Relaxed point defects in LaZnSbO (R-3m)

Each is one defect in a periodic cell, named by the atoms that it adds and removes. Nearby atoms may have rearranged, and its site needn't be the most stable one. Unless it was free, the lattice is the bulk crystal's, which may come from another functional.

La in place of one Sb atom (La15O14Sb13Zn14, charge +4), loosely relaxed in r2SCAN:
56
Lattice="-10.6787 -3.6992 0 -8.543 7.3984 0 -2.1357 -1.2331 -11.1993" pbc="T T T"
O -10.623 -3.648 -10.497
O -4.338 0.043 -10.523
O -16.986 0.042 -10.394
O -15.085 3.683 -10.405
O -12.791 -0.103 -10.339
O -8.525 -0.023 -10.349
La -19.064 1.412 -9.918
La -12.966 5.092 -9.933
La -12.826 -2.681 -9.835
La -8.475 -2.469 -9.816
La -14.969 1.191 -9.783
La -6.421 1.28 -9.823
La -10.715 0.873 -9.691
O -10.688 5.447 -9.273
Sb -8.605 2.364 -7.594
Sb -14.902 -1.403 -7.501
Sb -12.865 2.49 -7.545
Sb -10.666 -1.465 -7.421
Sb -6.131 -1.263 -7.366
Sb -17.34 2.395 -7.36
La -10.637 4.682 -7.133
Zn -12.811 -0.079 -6.759
Zn -8.424 -0.203 -6.674
Zn -6.364 3.591 -6.621
Zn -15.147 3.681 -6.523
Zn -11.064 -3.809 -6.331
Zn -3.84 -0.02 -6.343
Zn -10.717 1.581 -5.872
Zn -14.882 -1.184 -4.767
Zn -12.932 2.719 -4.754
Zn -8.476 2.714 -4.817
Zn -2.139 -0.909 -4.658
Zn -10.656 -1.153 -4.641
Zn -6.395 -1.044 -4.643
Zn -17.112 2.578 -4.636
Sb -10.686 3.888 -3.968
Sb -12.796 0.218 -3.947
Sb -8.554 0.261 -3.911
Sb -6.321 3.783 -3.898
Sb -15.014 3.876 -3.782
Sb -10.65 -3.559 -3.64
Sb -4.284 0.145 -3.642
La -8.521 4.864 -1.683
La -12.816 -2.184 -1.631
La -8.513 -2.154 -1.604
La -14.97 1.255 -1.538
La -10.697 1.323 -1.455
La -6.381 1.32 -1.473
La -12.795 4.88 -1.516
O -10.673 -1.126 -0.932
O -6.458 -1.102 -0.944
O -17.18 2.098 -0.875
O -12.745 2.478 -0.907
O -4.282 2.587 -0.938
O -8.557 2.572 -0.774
O -10.56 5.699 -0.849

La in place of one Sb atom (La15O14Sb13Zn14, charge -2), relaxed in r2SCAN:
56
Lattice="-10.6787 -3.6992 0 -8.543 7.3984 0 -2.1357 -1.2331 -11.1993" pbc="T T T"
O -10.553 -3.53 -10.388
O -4.463 0.199 -10.377
O -10.412 3.361 -10.37
O -8.449 0.02 -10.314
O -17.017 0.089 -10.347
O -12.879 0.116 -10.295
O -15.05 3.775 -10.326
La -10.665 1.073 -9.766
La -18.915 1.42 -9.811
La -6.458 1.352 -9.778
La -12.832 -2.654 -9.721
La -8.547 -2.376 -9.733
La -14.898 1.252 -9.726
La -13.191 5.206 -9.745
La -10.704 4.733 -8.346
Sb -10.764 -1.378 -7.42
Sb -14.899 -1.341 -7.392
Sb -6.443 -1.017 -7.357
Sb -17.061 2.507 -7.364
Sb -12.789 2.62 -7.251
Sb -8.592 2.622 -7.291
Zn -11.195 -4.14 -7.074
Zn -3.728 -0.352 -7.105
Zn -12.821 0.035 -6.621
Zn -8.702 0.038 -6.606
Zn -14.999 3.882 -6.565
Zn -16.987 0.001 -6.502
Zn -10.671 3.584 -5.832
Zn -10.686 6.039 -5.195
Zn -10.702 -1.288 -4.696
Zn -6.321 -1.114 -4.638
Zn -4.307 2.436 -4.629
Zn -17.153 2.55 -4.633
Zn -8.542 2.493 -4.471
Zn -12.74 2.549 -4.372
Sb -10.813 -3.723 -3.858
Sb -12.809 0.029 -3.801
Sb -8.567 -0.012 -3.83
Sb -4.11 -0.038 -3.846
Sb -14.963 3.783 -3.785
Sb -6.409 3.774 -3.705
Sb -10.568 3.779 -3.319
La -8.56 -2.391 -1.499
La -6.382 1.216 -1.505
La -14.893 1.285 -1.517
La -2.163 1.296 -1.49
La -12.872 4.995 -1.465
La -10.668 1.169 -1.399
La -8.518 5.261 -1.323
O -10.694 -1.272 -0.852
O -6.38 -1.155 -0.899
O -16.964 2.59 -0.922
O -4.311 2.581 -0.904
O -8.511 1.96 -0.812
O -12.857 2.482 -0.831
O -10.75 6.251 -0.826

La in place of one Sb atom (La15O14Sb13Zn14, charge -4), loosely relaxed in r2SCAN:
56
Lattice="-10.6787 -3.6992 0 -8.543 7.3984 0 -2.1357 -1.2331 -11.1993" pbc="T T T"
O -10.535 -3.545 -10.359
O -4.357 0.327 -10.362
O -10.215 3.35 -10.35
O -12.859 0.046 -10.262
O -17.029 0.122 -10.319
O -8.579 0.112 -10.252
O -15.094 3.592 -10.327
La -8.458 -2.353 -9.752
La -4.75 -2.002 -9.833
La -10.673 1.082 -9.751
La -6.497 1.283 -9.794
La -18.921 1.421 -9.795
La -12.796 -2.607 -9.729
La -14.903 1.237 -9.737
La -10.753 4.715 -8.378
Sb -10.734 -1.39 -7.401
Sb -14.911 -1.343 -7.392
Sb -6.46 -0.989 -7.301
Sb -17.072 2.522 -7.329
Sb -8.607 2.639 -7.256
Zn -3.714 -0.351 -7.169
Sb -12.809 2.602 -7.238
Zn -11.231 -4.162 -7.113
Zn -12.816 0.015 -6.627
Zn -8.71 0.068 -6.555
Zn -14.998 3.885 -6.558
Zn -16.991 0.01 -6.496
Zn -10.698 3.61 -5.82
Zn -10.701 6.054 -5.204
Zn -10.682 -1.296 -4.686
Zn -6.336 -1.088 -4.622
Zn -4.315 2.458 -4.645
Zn -17.143 2.571 -4.59
Zn -12.744 2.542 -4.371
Zn -8.57 2.539 -4.434
Sb -4.111 -0.013 -3.852
Sb -10.831 -3.728 -3.83
Sb -12.803 0.019 -3.8
Sb -8.57 0.021 -3.792
Sb -14.941 3.808 -3.756
Sb -6.405 3.775 -3.686
Sb -10.616 3.811 -3.288
La -8.564 -2.384 -1.472
La -14.873 1.304 -1.492
La -2.226 1.288 -1.47
La -10.672 1.174 -1.386
La -6.329 1.207 -1.434
La -12.873 5.176 -1.42
La -8.488 5.238 -1.281
O -10.653 -1.249 -0.856
O -6.496 -1.185 -0.927
O -16.952 2.606 -0.917
O -4.35 2.691 -0.906
O -8.529 2.036 -0.817
O -12.806 2.315 -0.828
O -10.607 6.239 -0.829

La in place of one Sb atom (La15O14Sb13Zn14, charge +1, atomic moments summing to 0.5 μB), loosely relaxed in r2SCAN:
56
Lattice="-10.6787 -3.6992 0 -8.543 7.3984 0 -2.1357 -1.2331 -11.1993" pbc="T T T"
O -17.174 -0.047 -10.357
O -12.897 -0.021 -10.365
O -4.376 0.016 -10.391
O -10.738 3.682 -10.394
O -8.581 -0.029 -10.328
O -15.034 3.681 -10.341
O -10.834 -3.789 -10.227
La -12.925 -2.486 -9.87
La -19.272 1.162 -9.876
La -14.954 1.169 -9.768
La -10.706 1.225 -9.794
La -6.493 1.245 -9.766
La -12.885 4.89 -9.806
La -8.552 -2.502 -9.741
Sb -10.673 -1.078 -7.449
Sb -6.334 -1.137 -7.363
Sb -16.975 2.243 -7.411
Sb -12.658 2.527 -7.432
Sb -8.747 2.778 -7.374
Sb -14.792 -1.603 -7.334
Zn -3.606 -0.691 -7.117
La -11.292 -4.02 -6.868
Zn -10.928 4.462 -6.776
Zn -14.848 3.653 -6.688
Zn -8.514 0.299 -6.554
Zn -12.906 0.046 -6.5
Zn -6.316 3.377 -6.541
Zn -8.594 -2.508 -6.003
Zn -12.884 2.425 -4.683
Zn -11.018 6.015 -4.724
Zn -10.842 -1.316 -4.632
Zn -6.466 -1.24 -4.58
Zn -4.377 2.338 -4.629
Zn -17.261 2.374 -4.635
Zn -8.72 2.469 -4.648
Sb -10.902 -3.804 -3.808
Sb -12.943 -0.032 -3.773
Sb -8.682 -0.043 -3.82
Sb -15.075 3.64 -3.848
Sb -6.51 3.616 -3.783
Sb -4.399 -0.05 -3.657
Sb -10.821 3.646 -3.688
La -15.02 1.187 -1.494
La -10.77 1.224 -1.494
La -6.49 1.183 -1.455
La -2.282 1.192 -1.487
La -12.891 4.891 -1.477
La -8.664 4.868 -1.509
La -8.635 -2.51 -1.449
O -10.728 -1.301 -0.925
O -12.912 2.39 -0.853
O -8.604 2.411 -0.883
O -17.136 2.457 -0.936
O -4.371 2.457 -0.867
O -10.764 6.115 -0.862
O -6.585 -1.317 -0.811

La in place of one Sb atom (La15O14Sb13Zn14, charge +3, atomic moments summing to 0.5 μB), relaxed in r2SCAN:
56
Lattice="-10.6787 -3.6992 0 -8.543 7.3984 0 -2.1357 -1.2331 -11.1993" pbc="T T T"
O -10.629 -3.641 -10.493
O -4.311 0.046 -10.521
O -16.983 0.049 -10.399
O -15.093 3.694 -10.398
O -12.793 -0.09 -10.338
O -8.522 -0.017 -10.344
La -19.071 1.409 -9.917
La -12.947 5.091 -9.913
La -12.816 -2.663 -9.841
La -8.48 -2.46 -9.81
La -14.977 1.196 -9.779
La -6.404 1.282 -9.82
La -10.714 0.877 -9.673
O -10.678 5.399 -9.257
Sb -8.553 2.356 -7.604
Sb -14.889 -1.426 -7.5
Sb -12.926 2.507 -7.54
Sb -10.683 -1.428 -7.402
Sb -6.116 -1.25 -7.367
Sb -17.396 2.419 -7.354
La -10.638 4.617 -7.105
Zn -12.841 -0.047 -6.766
Zn -8.414 -0.199 -6.68
Zn -6.354 3.587 -6.683
Zn -15.183 3.682 -6.568
Zn -3.787 -0.055 -6.356
Zn -11.169 -3.777 -6.348
Zn -10.71 1.483 -5.911
Zn -14.881 -1.197 -4.775
Zn -12.913 2.735 -4.775
Zn -8.506 2.731 -4.835
Zn -6.372 -1.044 -4.653
Zn -10.652 -1.117 -4.583
Zn -17.112 2.579 -4.642
Zn -10.677 6.454 -4.618
Sb -12.818 0.225 -3.942
Sb -8.525 0.269 -3.912
Sb -6.324 3.776 -3.923
Sb -10.693 3.876 -3.944
Sb -15.015 3.873 -3.794
Sb -10.638 -3.555 -3.644
Sb -4.268 0.135 -3.637
La -8.522 4.867 -1.694
La -12.807 -2.178 -1.628
La -8.504 -2.161 -1.607
La -14.981 1.259 -1.537
La -6.385 1.323 -1.466
La -12.789 4.881 -1.504
La -10.685 1.331 -1.45
O -10.663 -1.115 -0.94
O -6.457 -1.099 -0.942
O -17.187 2.098 -0.879
O -12.738 2.482 -0.906
O -4.284 2.586 -0.938
O -8.554 2.579 -0.763
O -10.548 5.686 -0.831

La in place of one Sb atom (La15O14Sb13Zn14, charge -3, atomic moments summing to 0.4 μB), loosely relaxed in r2SCAN:
56
Lattice="-10.6787 -3.6992 0 -8.543 7.3984 0 -2.1357 -1.2331 -11.1993" pbc="T T T"
O -10.54 -3.537 -10.375
O -4.389 0.282 -10.377
O -10.243 3.342 -10.373
O -17.018 0.09 -10.342
O -12.876 0.072 -10.292
O -8.539 0.067 -10.292
O -15.073 3.638 -10.321
La -4.738 -2.067 -9.793
La -10.665 1.071 -9.767
La -6.48 1.311 -9.794
La -18.916 1.41 -9.814
La -12.813 -2.628 -9.731
La -8.495 -2.369 -9.746
La -14.904 1.245 -9.732
La -10.747 4.712 -8.395
Sb -14.908 -1.35 -7.385
Sb -10.751 -1.389 -7.412
Sb -17.074 2.513 -7.356
Sb -6.463 -0.99 -7.313
Sb -12.808 2.613 -7.251
Sb -8.606 2.63 -7.285
Zn -11.227 -4.164 -7.118
Zn -3.718 -0.364 -7.13
Zn -12.824 0.024 -6.631
Zn -8.72 0.055 -6.562
Zn -15.005 3.887 -6.565
Zn -16.992 0.004 -6.502
Zn -10.692 3.6 -5.844
Zn -10.69 6.045 -5.198
Zn -10.692 -1.298 -4.691
Zn -6.33 -1.102 -4.624
Zn -4.307 2.423 -4.632
Zn -17.147 2.549 -4.63
Zn -8.55 2.503 -4.482
Zn -12.74 2.545 -4.374
Sb -10.816 -3.735 -3.85
Sb -12.807 0.02 -3.804
Sb -8.571 0 -3.803
Sb -4.106 -0.046 -3.832
Sb -14.954 3.79 -3.778
Sb -6.404 3.763 -3.698
Sb -10.577 3.789 -3.322
La -8.557 -2.392 -1.487
La -6.36 1.204 -1.478
La -14.884 1.29 -1.515
La -2.18 1.289 -1.488
La -10.671 1.173 -1.405
La -12.866 5.035 -1.441
La -8.5 5.249 -1.303
O -10.673 -1.263 -0.865
O -6.435 -1.183 -0.913
O -16.943 2.6 -0.931
O -4.332 2.625 -0.908
O -8.525 1.992 -0.826
O -12.839 2.43 -0.844
O -10.674 6.22 -0.826

La in place of one Sb atom (La15O14Sb13Zn14, charge -5, atomic moments summing to 0.5 μB), loosely relaxed in r2SCAN:
56
Lattice="-10.6787 -3.6992 0 -8.543 7.3984 0 -2.1357 -1.2331 -11.1993" pbc="T T T"
O -10.604 -3.428 -10.355
O -4.354 0.342 -10.37
O -10.519 3.272 -10.35
O -17.017 -0.007 -10.292
O -12.894 0.021 -10.268
O -8.583 0.1 -10.25
O -14.916 3.63 -10.294
La -8.417 -2.375 -9.759
La -4.714 -2.008 -9.839
La -10.711 1.028 -9.76
La -6.499 1.283 -9.795
La -18.773 1.635 -9.815
La -12.819 -2.558 -9.749
La -14.967 1.275 -9.745
La -10.689 4.679 -8.423
Sb -10.722 -1.389 -7.391
Sb -14.893 -1.341 -7.371
Sb -6.425 -0.986 -7.31
Sb -17.048 2.568 -7.275
Sb -8.563 2.634 -7.269
Zn -3.648 -0.376 -7.19
Sb -12.771 2.607 -7.232
Zn -11.262 -4.14 -7.125
Zn -12.802 0.03 -6.626
Zn -8.686 0.06 -6.563
Zn -14.946 3.9 -6.553
Zn -16.965 0.029 -6.496
Zn -10.648 3.622 -5.841
Zn -10.685 6.052 -5.189
Zn -10.71 -1.292 -4.676
Zn -6.342 -1.121 -4.635
Zn -4.327 2.424 -4.637
Zn -17.157 2.562 -4.564
Zn -12.741 2.547 -4.391
Zn -8.573 2.508 -4.436
Sb -10.835 -3.718 -3.815
Sb -12.833 0.024 -3.791
Sb -8.573 -0.001 -3.802
Sb -4.121 -0.048 -3.844
Sb -14.949 3.789 -3.743
Sb -6.417 3.763 -3.678
Sb -10.613 3.802 -3.299
La -8.545 -2.37 -1.468
La -2.245 1.286 -1.476
La -10.692 1.162 -1.397
La -6.32 1.198 -1.427
La -14.901 1.329 -1.447
La -12.895 5.121 -1.394
La -8.514 5.266 -1.269
O -10.669 -1.238 -0.888
O -6.488 -1.158 -0.931
O -17.021 2.589 -0.898
O -4.365 2.678 -0.924
O -10.618 6.284 -0.861
O -8.544 1.946 -0.825
O -12.806 2.336 -0.835

La in place of one Zn atom (La15O14Sb14Zn13, charge +1), loosely relaxed in r2SCAN:
56
Lattice="-10.6787 -3.6992 0 -8.543 7.3984 0 -2.1357 -1.2331 -11.1993" pbc="T T T"
O -4.274 -0.022 -10.351
O -10.702 3.737 -10.354
O -10.663 -3.683 -10.315
O -17.098 0.019 -10.337
O -12.817 -0.03 -10.313
O -8.567 0.021 -10.312
O -14.907 3.713 -10.349
La -19.201 1.231 -9.753
La -12.823 4.927 -9.82
La -12.803 -2.484 -9.741
La -8.533 -2.449 -9.717
La -14.944 1.219 -9.74
La -10.698 1.233 -9.706
La -6.415 1.228 -9.734
Sb -6.408 -1.259 -7.477
Sb -14.947 -1.232 -7.464
Sb -10.675 -1.239 -7.453
Sb -8.533 2.444 -7.46
Sb -17.071 2.455 -7.455
Sb -12.823 2.453 -7.458
Sb -10.689 6.134 -7.474
Zn -12.808 -0.011 -6.553
Zn -8.527 -0.015 -6.553
Zn -4.34 0.038 -6.56
Zn -6.405 3.695 -6.553
Zn -10.625 -3.679 -6.55
Zn -10.666 3.613 -6.523
Zn -14.938 3.698 -6.55
Zn -6.552 -1.318 -4.732
Zn -15.001 -1.111 -4.72
Zn -10.718 -1.107 -4.706
Zn -12.825 2.397 -4.715
Zn -8.39 2.407 -4.724
Zn -16.936 2.463 -4.722
La -10.73 6.188 -4.511
Sb -12.866 -0.018 -3.753
Sb -8.568 0 -3.758
Sb -14.853 3.694 -3.751
Sb -10.371 -3.53 -3.738
Sb -4.632 0.19 -3.742
Sb -10.608 3.366 -3.724
Sb -6.414 3.782 -3.749
La -8.462 -2.442 -1.425
La -14.94 1.241 -1.449
La -10.701 1.161 -1.417
La -6.48 1.298 -1.41
La -2.158 1.28 -1.443
La -12.843 4.914 -1.436
La -8.493 4.929 -1.446
O -10.689 6.161 -0.994
O -17.065 2.451 -0.851
O -10.69 -1.252 -0.846
O -6.381 -1.249 -0.83
O -12.816 2.463 -0.843
O -8.543 2.495 -0.822
O -4.258 2.474 -0.84

Zn in place of one O atom (La14O13Sb14Zn15, charge +2), loosely relaxed in r2SCAN:
56
Lattice="-10.6787 -3.6992 0 -8.543 7.3984 0 -2.1357 -1.2331 -11.1993" pbc="T T T"
O -4.248 -0.047 -10.373
O -14.924 3.743 -10.364
O -10.756 3.747 -10.387
O -10.756 -3.715 -10.301
O -17.075 -0.001 -10.261
O -8.504 -0.046 -10.278
O -12.787 0.082 -10.29
La -12.828 4.926 -9.81
La -12.794 -2.469 -9.686
La -8.541 -2.455 -9.665
La -19.204 1.24 -9.694
La -14.94 1.208 -9.671
La -10.692 1.21 -9.661
La -6.425 1.231 -9.672
Sb -10.712 6.122 -7.501
Sb -14.924 -1.272 -7.402
Sb -10.673 -1.265 -7.372
Sb -6.374 -1.253 -7.394
Sb -17.121 2.444 -7.393
Sb -8.573 2.446 -7.382
Sb -12.811 2.514 -7.426
Zn -12.798 0.04 -6.604
Zn -14.985 3.682 -6.562
Zn -6.398 3.658 -6.595
Zn -10.727 -3.724 -6.525
Zn -8.517 -0.025 -6.519
Zn -4.253 -0.019 -6.487
Zn -10.668 3.703 -6.473
Zn -10.685 6.16 -4.903
Zn -12.867 2.621 -4.67
Zn -14.785 -1.227 -4.648
Zn -10.681 -1.219 -4.59
Zn -6.403 -1.221 -4.609
Zn -17.166 2.358 -4.638
Zn -8.535 2.48 -4.601
Sb -12.751 0.168 -3.794
Sb -6.306 3.598 -3.794
Sb -15.081 3.698 -3.784
Sb -10.72 -3.713 -3.709
Sb -8.537 0.021 -3.728
Sb -4.216 0 -3.69
Sb -10.676 3.763 -3.679
Zn -10.686 6.157 -2.303
La -12.816 -2.089 -1.452
La -8.217 4.759 -1.454
La -8.609 -2.441 -1.404
La -14.937 1.234 -1.394
La -6.38 1.168 -1.385
La -10.622 1.298 -1.401
La -13.141 4.744 -1.446
O -6.513 -1.301 -0.8
O -10.67 -1.098 -0.818
O -17.006 2.416 -0.818
O -12.864 2.431 -0.801
O -8.43 2.408 -0.798
O -4.271 2.53 -0.803

Zn in place of one O atom (La14O13Sb14Zn15, charge -2), relaxed in r2SCAN:
56
Lattice="-10.6787 -3.6992 0 -8.543 7.3984 0 -2.1357 -1.2331 -11.1993" pbc="T T T"
O -15.454 3.439 -10.368
O -10.125 3.433 -10.385
O -10.71 -3.644 -10.344
O -17.074 -0.015 -10.338
O -12.776 -0.024 -10.336
O -8.545 0 -10.347
O -4.291 0.293 -10.319
La -8.612 -2.476 -9.765
La -12.811 -2.421 -9.762
La -19.141 1.227 -9.77
La -14.94 1.23 -9.761
La -10.655 1.227 -9.772
La -6.444 1.254 -9.767
La -12.847 5.135 -9.659
Sb -12.791 2.568 -7.579
Sb -14.948 -1.216 -7.462
Sb -6.418 -1.194 -7.482
Sb -10.652 6.182 -7.497
Sb -10.679 -1.208 -7.443
Sb -17.112 2.501 -7.409
Sb -8.542 2.497 -7.384
Zn -12.811 0.103 -6.687
Zn -14.951 3.736 -6.653
Zn -17.061 0.032 -6.571
Zn -10.676 -3.636 -6.471
Zn -8.548 0.033 -6.547
Zn -4.258 0.021 -6.537
Zn -10.668 3.737 -6.488
Zn -12.819 2.547 -4.779
Zn -10.708 6.128 -4.771
Zn -14.864 -1.318 -4.705
Zn -10.675 -1.328 -4.65
Zn -6.404 -1.23 -4.652
Zn -17.209 2.38 -4.65
Zn -8.603 2.46 -4.607
Sb -12.772 0.074 -3.913
Sb -15.05 3.66 -3.902
Sb -4.224 -0.063 -3.762
Sb -8.56 -0.026 -3.792
Sb -6.338 3.59 -3.83
Sb -10.78 -3.769 -3.71
Sb -10.714 3.76 -3.714
La -8.654 -2.483 -1.451
La -12.814 -2.111 -1.456
La -6.353 1.133 -1.454
La -14.922 1.22 -1.487
La -10.63 1.32 -1.448
La -13.186 4.721 -1.444
La -8.148 4.718 -1.446
Zn -10.661 6.09 -1.2
O -6.581 -1.24 -0.921
O -10.663 -1.103 -0.902
O -12.864 2.33 -0.908
O -8.458 2.319 -0.92
O -16.906 2.521 -0.918
O -4.303 2.557 -0.905

Zn in place of one O atom (La14O13Sb14Zn15, charge -1, atomic moments summing to 0.4 μB), relaxed in r2SCAN:
56
Lattice="-10.6787 -3.6992 0 -8.543 7.3984 0 -2.1357 -1.2331 -11.1993" pbc="T T T"
O -8.514 -0.059 -10.35
O -4.435 0.132 -10.353
O -9.836 3.225 -10.421
O -10.749 -3.615 -10.341
O -17.023 0.017 -10.32
O -12.827 -0.017 -10.323
O -15.157 3.753 -10.341
La -12.858 -2.47 -9.766
La -6.484 1.307 -9.766
La -13.16 5.124 -9.762
La -8.648 -2.464 -9.738
La -19.126 1.217 -9.737
La -14.906 1.248 -9.737
La -10.622 1.164 -9.743
Sb -10.752 6.119 -7.572
Sb -14.961 -1.226 -7.498
Sb -12.763 2.586 -7.533
Sb -10.739 -1.251 -7.412
Sb -6.496 -1.155 -7.441
Sb -17.11 2.494 -7.439
Sb -8.593 2.49 -7.302
Zn -12.852 0.111 -6.686
Zn -14.954 3.75 -6.671
Zn -4.298 0.014 -6.566
Zn -6.392 3.714 -6.617
Zn -10.757 -3.722 -6.549
Zn -8.631 0.019 -6.485
Zn -10.676 3.762 -6.392
Zn -10.717 6.137 -4.857
Zn -14.818 -1.302 -4.743
Zn -17.182 2.388 -4.668
Zn -12.782 2.6 -4.703
Zn -10.678 -1.321 -4.632
Zn -6.415 -1.173 -4.648
Zn -8.579 2.474 -4.536
Sb -12.759 0.107 -3.893
Sb -6.278 3.6 -3.873
Sb -15.037 3.703 -3.913
Sb -4.209 -0.041 -3.794
Sb -10.774 -3.788 -3.741
Sb -8.578 -0.017 -3.738
Sb -10.669 3.829 -3.601
La -12.864 -2.143 -1.502
La -6.375 1.134 -1.473
La -14.891 1.26 -1.477
La -13.172 4.787 -1.468
La -8.662 -2.488 -1.448
La -10.638 1.298 -1.431
La -7.993 4.641 -1.431
Zn -10.511 6.031 -1.417
O -6.561 -1.272 -0.896
O -10.744 -1.128 -0.885
O -8.465 2.248 -0.904
O -12.864 2.423 -0.862
O -16.875 2.543 -0.902
O -4.316 2.573 -0.905

Zn in place of one O atom (La14O13Sb14Zn15, charge -3, atomic moments summing to 0.5 μB), relaxed in r2SCAN:
56
Lattice="-10.6787 -3.6992 0 -8.543 7.3984 0 -2.1357 -1.2331 -11.1993" pbc="T T T"
O -10.701 -3.64 -10.353
O -8.551 0.006 -10.354
O -15.483 3.426 -10.364
O -10.045 3.384 -10.404
O -17.074 -0.005 -10.347
O -12.785 -0.034 -10.347
O -4.301 0.335 -10.294
La -8.607 -2.47 -9.784
La -12.818 -2.433 -9.781
La -19.141 1.235 -9.794
La -14.936 1.235 -9.779
La -10.665 1.226 -9.79
La -6.451 1.254 -9.782
La -12.859 5.157 -9.53
Sb -12.785 2.549 -7.583
Sb -14.953 -1.214 -7.464
Sb -10.689 -1.213 -7.458
Sb -6.449 -1.171 -7.456
Sb -10.633 6.199 -7.483
Sb -17.113 2.505 -7.419
Sb -8.541 2.506 -7.411
Zn -12.816 0.096 -6.68
Zn -14.946 3.735 -6.665
Zn -17.067 0.04 -6.578
Zn -4.267 0.027 -6.505
Zn -8.586 0.055 -6.549
Zn -10.667 3.728 -6.496
Zn -10.656 -3.625 -6.43
Zn -12.786 2.515 -4.778
Zn -10.712 6.117 -4.771
Zn -14.883 -1.321 -4.705
Zn -10.671 -1.35 -4.65
Zn -6.385 -1.221 -4.635
Zn -17.213 2.401 -4.648
Zn -8.61 2.456 -4.648
Sb -12.773 0.043 -3.907
Sb -15.019 3.657 -3.911
Sb -8.56 -0.027 -3.804
Sb -6.354 3.601 -3.831
Sb -10.798 -3.781 -3.683
Sb -4.21 -0.059 -3.743
Sb -10.705 3.755 -3.73
La -8.648 -2.49 -1.462
La -6.355 1.139 -1.461
La -14.92 1.223 -1.496
La -10.635 1.312 -1.459
La -8.207 4.74 -1.456
La -13.119 4.758 -1.45
La -12.822 -2.179 -1.444
Zn -10.65 6.091 -1.082
O -6.579 -1.228 -0.938
O -10.658 -1.11 -0.915
O -12.867 2.328 -0.921
O -8.47 2.296 -0.939
O -16.894 2.541 -0.94
O -4.313 2.567 -0.914

Zn in place of one Sb atom (La14O14Sb13Zn15, charge +1), loosely relaxed in r2SCAN:
56
Lattice="-10.6787 -3.6992 0 -8.543 7.3984 0 -2.1357 -1.2331 -11.1993" pbc="T T T"
O -10.648 -3.667 -10.356
O -4.296 0.057 -10.354
O -10.685 3.666 -10.357
O -17.075 0.016 -10.335
O -8.538 0.007 -10.316
O -12.82 0.062 -10.346
O -14.982 3.701 -10.317
La -12.814 -2.501 -9.771
La -19.269 1.261 -9.77
La -6.403 1.275 -9.755
La -12.771 4.97 -9.78
La -8.516 -2.458 -9.743
La -10.701 1.218 -9.74
La -14.939 1.257 -9.744
Zn -10.679 6.196 -7.644
Sb -14.854 -1.266 -7.398
Sb -10.718 -1.333 -7.4
Sb -6.321 -1.169 -7.397
Sb -17.158 2.393 -7.392
Sb -8.62 2.486 -7.404
Sb -12.768 2.576 -7.381
Zn -15.002 3.731 -6.552
Zn -8.571 -0.03 -6.492
Zn -4.099 -0.034 -6.482
Zn -12.762 0.062 -6.493
Zn -6.397 3.592 -6.536
Zn -10.643 3.916 -6.49
Zn -10.778 -3.802 -6.428
Zn -10.679 6.156 -5.079
Zn -10.69 -1.255 -4.614
Zn -14.933 -1.246 -4.631
Zn -6.386 -1.196 -4.63
Zn -17.105 2.464 -4.614
Zn -12.8 2.507 -4.611
Zn -8.586 2.481 -4.63
Sb -10.753 -3.73 -3.755
Sb -8.548 0.012 -3.762
Sb -4.198 -0.021 -3.774
Sb -14.975 3.729 -3.773
Sb -6.406 3.685 -3.772
Sb -12.809 0.042 -3.746
Sb -10.675 3.803 -3.75
La -8.534 -2.461 -1.451
La -14.949 1.244 -1.451
La -10.677 1.268 -1.459
La -2.147 1.261 -1.459
La -8.541 4.929 -1.465
La -6.401 1.233 -1.428
La -12.815 4.95 -1.429
O -10.667 -1.229 -0.869
O -6.403 -1.228 -0.853
O -8.522 2.436 -0.853
O -17.1 2.465 -0.864
O -4.294 2.482 -0.86
O -12.815 2.479 -0.846
O -10.665 6.186 -0.848

Zn in place of one Sb atom (La14O14Sb13Zn15, charge +3), relaxed in r2SCAN:
56
Lattice="-10.6787 -3.6992 0 -8.543 7.3984 0 -2.1357 -1.2331 -11.1993" pbc="T T T"
O -17.103 0.015 -10.362
O -14.936 3.734 -10.35
O -10.738 -3.731 -10.313
O -12.812 -0.006 -10.346
O -8.551 0.006 -10.338
O -4.204 -0.017 -10.332
O -10.684 3.788 -10.325
La -8.534 -2.463 -9.751
La -12.814 -2.428 -9.79
La -19.189 1.21 -9.791
La -10.682 1.24 -9.765
La -14.929 1.261 -9.793
La -6.394 1.252 -9.77
La -12.846 4.931 -9.811
Sb -14.876 -1.198 -7.442
Sb -10.724 -1.25 -7.438
Sb -6.388 -1.192 -7.45
Sb -17.092 2.37 -7.441
Sb -12.792 2.545 -7.43
Sb -8.566 2.465 -7.447
Zn -10.686 6.235 -6.991
Zn -4.3 0.072 -6.558
Zn -10.642 3.746 -6.579
Zn -10.558 -3.664 -6.526
Zn -8.581 -0.012 -6.486
Zn -12.781 0.057 -6.477
Zn -6.402 3.61 -6.488
Zn -14.986 3.728 -6.542
Zn -6.454 -1.253 -4.689
Zn -14.936 -1.181 -4.672
Zn -10.695 -1.164 -4.651
Zn -17.062 2.414 -4.655
Zn -8.504 2.44 -4.691
Zn -12.861 2.462 -4.666
Zn -10.696 6.153 -4.35
Sb -10.662 -3.665 -3.867
Sb -4.31 0.033 -3.863
Sb -10.667 3.667 -3.864
Sb -8.538 0.01 -3.761
Sb -14.971 3.714 -3.784
Sb -12.816 0.03 -3.746
Sb -6.408 3.684 -3.749
La -14.951 1.247 -1.473
La -10.671 1.239 -1.458
La -2.128 1.252 -1.459
La -12.836 4.932 -1.474
La -8.534 -2.462 -1.431
La -6.415 1.246 -1.429
La -8.531 4.945 -1.447
O -10.667 -1.221 -0.886
O -6.422 -1.25 -0.851
O -4.248 2.426 -0.864
O -17.09 2.463 -0.889
O -12.792 2.499 -0.88
O -8.545 2.497 -0.861
O -10.697 6.166 -0.903
